Relaxed structures from a DFT study of atomic H adsorbed on Mo(110) precovered with 6.2 I per nm²

They can include metastable forms and reference structures, such as a clean host or a free molecule. Learned potentials proposed many of the starting structures, and made any amorphous part.

A slab (HI7Mo64), relaxed in rev-vdW-DF2 with the first 32 atoms held:
72
Lattice="10.9074 0 0 -3.6358 10.2836 0 0 0 22.5" pbc="T T F"
Mo 0 0 6
Mo 2.727 0 6
Mo 5.454 0 6
Mo 8.181 0 6
Mo -0.909 2.571 6
Mo 1.818 2.571 6
Mo 4.545 2.571 6
Mo 7.272 2.571 6
Mo -1.818 5.142 6
Mo 0.909 5.142 6
Mo 3.636 5.142 6
Mo 6.363 5.142 6
Mo -2.727 7.713 6
Mo 0 7.713 6
Mo 2.727 7.713 6
Mo 5.454 7.713 6
Mo 0.909 1.285 8.226
Mo 3.636 1.285 8.226
Mo 6.363 1.285 8.226
Mo 9.089 1.285 8.226
Mo 0 3.856 8.226
Mo 2.727 3.856 8.226
Mo 5.454 3.856 8.226
Mo 8.181 3.856 8.226
Mo -0.909 6.427 8.226
Mo 1.818 6.427 8.226
Mo 4.545 6.427 8.226
Mo 7.272 6.427 8.226
Mo -1.818 8.998 8.226
Mo 0.909 8.998 8.226
Mo 3.636 8.998 8.226
Mo 6.363 8.998 8.226
Mo 10.001 2.558 10.435
Mo -1.804 5.144 10.442
Mo 3.618 5.14 10.421
Mo 2.727 7.723 10.435
Mo 5.451 7.71 10.448
Mo 8.179 0.002 10.467
Mo 10.898 0.013 10.455
Mo 1.834 2.573 10.483
Mo 4.551 2.575 10.485
Mo 7.276 2.572 10.458
Mo 0.91 5.142 10.455
Mo 6.362 5.144 10.482
Mo -0.003 7.708 10.489
Mo 8.179 7.706 10.486
Mo -0.905 10.282 10.459
Mo 1.831 10.27 10.46
Mo -0.026 3.858 12.541
Mo 3.69 1.227 12.576
Mo 9.08 1.304 12.573
Mo 8.211 3.807 12.647
Mo 5.354 3.916 12.583
Mo 1.887 6.388 12.557
Mo 4.533 6.438 12.638
Mo 7.321 6.417 12.584
Mo 3.651 8.976 12.554
Mo -1.885 9.062 12.569
Mo 0.92 1.279 12.72
Mo 6.381 1.293 12.737
Mo 0.89 8.988 12.717
Mo 6.36 8.988 12.732
Mo 2.726 3.833 12.758
Mo -0.862 6.455 12.78
H 8.586 5.491 13.687
I 0.905 5.138 14.883
I 10.155 0.62 15.01
I 6.686 3.192 14.951
I 5.942 7.089 14.971
I -1.003 8.308 15.043
I 2.603 9.669 14.997
I 2.88 2.028 15.065

A slab (HI7Mo64), relaxed in rev-vdW-DF2 with the first 32 atoms held:
72
Lattice="10.9074 0 0 -3.6358 10.2836 0 0 0 22.5" pbc="T T F"
Mo 0 0 6
Mo 2.727 0 6
Mo 5.454 0 6
Mo 8.181 0 6
Mo -0.909 2.571 6
Mo 1.818 2.571 6
Mo 4.545 2.571 6
Mo 7.272 2.571 6
Mo -1.818 5.142 6
Mo 0.909 5.142 6
Mo 3.636 5.142 6
Mo 6.363 5.142 6
Mo -2.727 7.713 6
Mo 0 7.713 6
Mo 2.727 7.713 6
Mo 5.454 7.713 6
Mo 0.909 1.285 8.226
Mo 3.636 1.285 8.226
Mo 6.363 1.285 8.226
Mo 9.089 1.285 8.226
Mo 0 3.856 8.226
Mo 2.727 3.856 8.226
Mo 5.454 3.856 8.226
Mo 8.181 3.856 8.226
Mo -0.909 6.427 8.226
Mo 1.818 6.427 8.226
Mo 4.545 6.427 8.226
Mo 7.272 6.427 8.226
Mo -1.818 8.998 8.226
Mo 0.909 8.998 8.226
Mo 3.636 8.998 8.226
Mo 6.363 8.998 8.226
Mo 9.995 2.555 10.434
Mo -1.798 5.142 10.424
Mo 0.904 5.139 10.443
Mo 3.621 5.148 10.434
Mo 2.722 7.726 10.445
Mo 2.727 0.002 10.458
Mo 10.896 0.014 10.459
Mo 1.827 2.578 10.48
Mo 4.549 2.579 10.481
Mo 7.275 2.575 10.451
Mo 6.368 5.137 10.465
Mo -0.009 7.708 10.494
Mo 5.451 7.707 10.463
Mo 8.177 7.707 10.48
Mo 1.825 10.277 10.46
Mo 4.542 10.28 10.475
Mo -0.057 3.887 12.542
Mo 3.676 1.234 12.579
Mo 9.066 1.303 12.568
Mo 8.204 3.838 12.632
Mo 5.365 3.905 12.582
Mo 1.84 6.391 12.58
Mo 4.574 6.419 12.637
Mo 7.369 6.378 12.572
Mo 3.633 9.009 12.587
Mo -1.882 9.061 12.572
Mo 0.915 1.288 12.71
Mo 6.376 1.286 12.738
Mo 2.724 3.835 12.735
Mo 0.869 9.028 12.734
Mo -0.886 6.46 12.761
Mo 6.354 8.993 12.754
H 3.212 7.266 13.629
I 6.75 3.248 14.946
I 0.819 5.123 14.893
I 10.153 0.611 14.998
I 6.082 7.066 14.952
I -1.024 8.29 15.049
I 2.564 9.774 15.028
I 2.873 2.063 15.064

A slab (HI7Mo64), relaxed in rev-vdW-DF2 with the first 32 atoms held:
72
Lattice="10.9074 0 0 -3.6358 10.2836 0 0 0 22.5" pbc="T T F"
Mo 0 0 6
Mo 2.727 0 6
Mo 5.454 0 6
Mo 8.181 0 6
Mo -0.909 2.571 6
Mo 1.818 2.571 6
Mo 4.545 2.571 6
Mo 7.272 2.571 6
Mo -1.818 5.142 6
Mo 0.909 5.142 6
Mo 3.636 5.142 6
Mo 6.363 5.142 6
Mo -2.727 7.713 6
Mo 0 7.713 6
Mo 2.727 7.713 6
Mo 5.454 7.713 6
Mo 0.909 1.285 8.226
Mo 3.636 1.285 8.226
Mo 6.363 1.285 8.226
Mo 9.089 1.285 8.226
Mo 0 3.856 8.226
Mo 2.727 3.856 8.226
Mo 5.454 3.856 8.226
Mo 8.181 3.856 8.226
Mo -0.909 6.427 8.226
Mo 1.818 6.427 8.226
Mo 4.545 6.427 8.226
Mo 7.272 6.427 8.226
Mo -1.818 8.998 8.226
Mo 0.909 8.998 8.226
Mo 3.636 8.998 8.226
Mo 6.363 8.998 8.226
Mo 0.004 0.015 10.433
Mo 3.64 5.129 10.444
Mo 2.742 7.707 10.434
Mo 5.459 7.716 10.443
Mo 8.16 7.712 10.424
Mo -0.897 2.557 10.459
Mo 1.82 2.575 10.474
Mo 4.537 2.578 10.46
Mo 7.271 2.57 10.458
Mo -1.814 5.148 10.481
Mo 0.912 5.147 10.462
Mo 6.371 5.146 10.494
Mo -0.006 7.718 10.466
Mo -0.912 10.28 10.451
Mo 1.814 10.276 10.481
Mo 4.535 10.277 10.481
Mo 6.418 8.967 12.543
Mo 0.932 1.268 12.566
Mo 6.321 1.337 12.578
Mo 2.73 3.845 12.585
Mo 8.245 3.793 12.572
Mo 1.789 6.436 12.636
Mo -1.006 6.476 12.573
Mo 4.523 6.463 12.58
Mo 0.998 8.95 12.583
Mo -1.842 9.014 12.632
Mo 3.622 1.284 12.738
Mo 9.085 1.282 12.708
Mo 5.493 3.828 12.736
Mo 3.638 9.021 12.736
Mo 0.01 3.862 12.753
Mo 7.248 6.395 12.761
H 3.152 5.588 13.626
I 5.541 7.731 14.894
I -0.391 9.607 14.947
I -0.155 1.96 14.997
I 3.798 3.083 15.027
I 7.386 4.564 15.047
I 0.284 5.788 14.953
I 7.125 0.513 15.065

A slab (HI7Mo64), relaxed in rev-vdW-DF2 with the first 32 atoms held:
72
Lattice="10.9074 0 0 -3.6358 10.2836 0 0 0 22.5" pbc="T T F"
Mo 0 0 6
Mo 2.727 0 6
Mo 5.454 0 6
Mo 8.181 0 6
Mo -0.909 2.571 6
Mo 1.818 2.571 6
Mo 4.545 2.571 6
Mo 7.272 2.571 6
Mo -1.818 5.142 6
Mo 0.909 5.142 6
Mo 3.636 5.142 6
Mo 6.363 5.142 6
Mo -2.727 7.713 6
Mo 0 7.713 6
Mo 2.727 7.713 6
Mo 5.454 7.713 6
Mo 0.909 1.285 8.226
Mo 3.636 1.285 8.226
Mo 6.363 1.285 8.226
Mo 9.089 1.285 8.226
Mo 0 3.856 8.226
Mo 2.727 3.856 8.226
Mo 5.454 3.856 8.226
Mo 8.181 3.856 8.226
Mo -0.909 6.427 8.226
Mo 1.818 6.427 8.226
Mo 4.545 6.427 8.226
Mo 7.272 6.427 8.226
Mo -1.818 8.998 8.226
Mo 0.909 8.998 8.226
Mo 3.636 8.998 8.226
Mo 6.363 8.998 8.226
Mo 4.536 2.584 10.447
Mo 6.371 5.136 10.418
Mo 8.166 7.717 10.447
Mo 5.455 0.003 10.47
Mo 8.168 0.011 10.462
Mo -0.886 2.555 10.466
Mo 1.819 2.574 10.473
Mo 7.295 2.57 10.469
Mo -1.81 5.12 10.469
Mo 0.894 5.149 10.462
Mo 3.621 5.15 10.468
Mo -0.003 7.711 10.47
Mo 2.734 7.707 10.455
Mo 5.442 7.724 10.468
Mo -0.894 10.273 10.457
Mo 7.269 10.282 10.473
Mo 4.589 6.396 12.531
Mo 0.974 1.24 12.557
Mo 6.318 1.333 12.552
Mo 2.672 3.891 12.57
Mo 8.18 3.857 12.573
Mo -0.969 6.454 12.552
Mo 0.962 8.961 12.552
Mo 6.312 9.038 12.571
Mo 3.647 1.31 12.749
Mo 5.458 3.85 12.668
Mo 7.279 6.425 12.668
Mo -1.837 8.979 12.749
Mo 9.094 1.301 12.766
Mo -0.013 3.847 12.766
Mo 1.802 6.423 12.758
Mo 3.634 9.014 12.758
H 6.945 4.73 13.741
I 7.349 0.664 15.005
I -0.015 1.939 15.011
I 3.947 3.253 14.984
I 0.006 5.704 15.004
I 3.528 7.146 14.974
I 7.338 8.048 14.984
I -0.125 9.729 14.972

A slab (I7Mo64), relaxed in rev-vdW-DF2 with the first 32 atoms held:
71
Lattice="10.9074 0 0 -3.6358 10.2836 0 0 0 22.5" pbc="T T F"
Mo 0 0 6
Mo 2.727 0 6
Mo 5.454 0 6
Mo 8.181 0 6
Mo -0.909 2.571 6
Mo 1.818 2.571 6
Mo 4.545 2.571 6
Mo 7.272 2.571 6
Mo -1.818 5.142 6
Mo 0.909 5.142 6
Mo 3.636 5.142 6
Mo 6.363 5.142 6
Mo -2.727 7.713 6
Mo 0 7.713 6
Mo 2.727 7.713 6
Mo 5.454 7.713 6
Mo 0.909 1.285 8.226
Mo 3.636 1.285 8.226
Mo 6.363 1.285 8.226
Mo 9.089 1.285 8.226
Mo 0 3.856 8.226
Mo 2.727 3.856 8.226
Mo 5.454 3.856 8.226
Mo 8.181 3.856 8.226
Mo -0.909 6.427 8.226
Mo 1.818 6.427 8.226
Mo 4.545 6.427 8.226
Mo 7.272 6.427 8.226
Mo -1.818 8.998 8.226
Mo 0.909 8.998 8.226
Mo 3.636 8.998 8.226
Mo 6.363 8.998 8.226
Mo 9.996 2.557 10.436
Mo -1.8 5.142 10.426
Mo 3.618 5.142 10.425
Mo 2.729 7.725 10.435
Mo 2.726 0.001 10.454
Mo 8.18 0 10.472
Mo 10.9 0.011 10.461
Mo 1.828 2.576 10.486
Mo 4.547 2.577 10.483
Mo 7.273 2.577 10.453
Mo 0.909 5.142 10.453
Mo 6.362 5.142 10.476
Mo -0.011 7.708 10.484
Mo 5.453 7.707 10.454
Mo 8.178 7.707 10.482
Mo 1.825 10.273 10.461
Mo -0.064 3.882 12.547
Mo 1.882 6.402 12.545
Mo 3.681 1.232 12.574
Mo 9.066 1.308 12.566
Mo 8.202 3.839 12.638
Mo 5.358 3.904 12.576
Mo 4.524 6.444 12.638
Mo 7.364 6.378 12.576
Mo -1.86 9.05 12.575
Mo 3.659 8.975 12.567
Mo 0.923 1.277 12.712
Mo 6.372 1.288 12.743
Mo 0.895 9.007 12.707
Mo 6.353 8.994 12.741
Mo 2.717 3.833 12.758
Mo -0.899 6.449 12.756
I 6.734 3.216 14.941
I 0.915 5.139 14.868
I 5.99 7.062 14.943
I 10.155 0.598 14.996
I 2.563 9.68 14.995
I 2.874 2.03 15.065
I -1.067 8.236 15.068
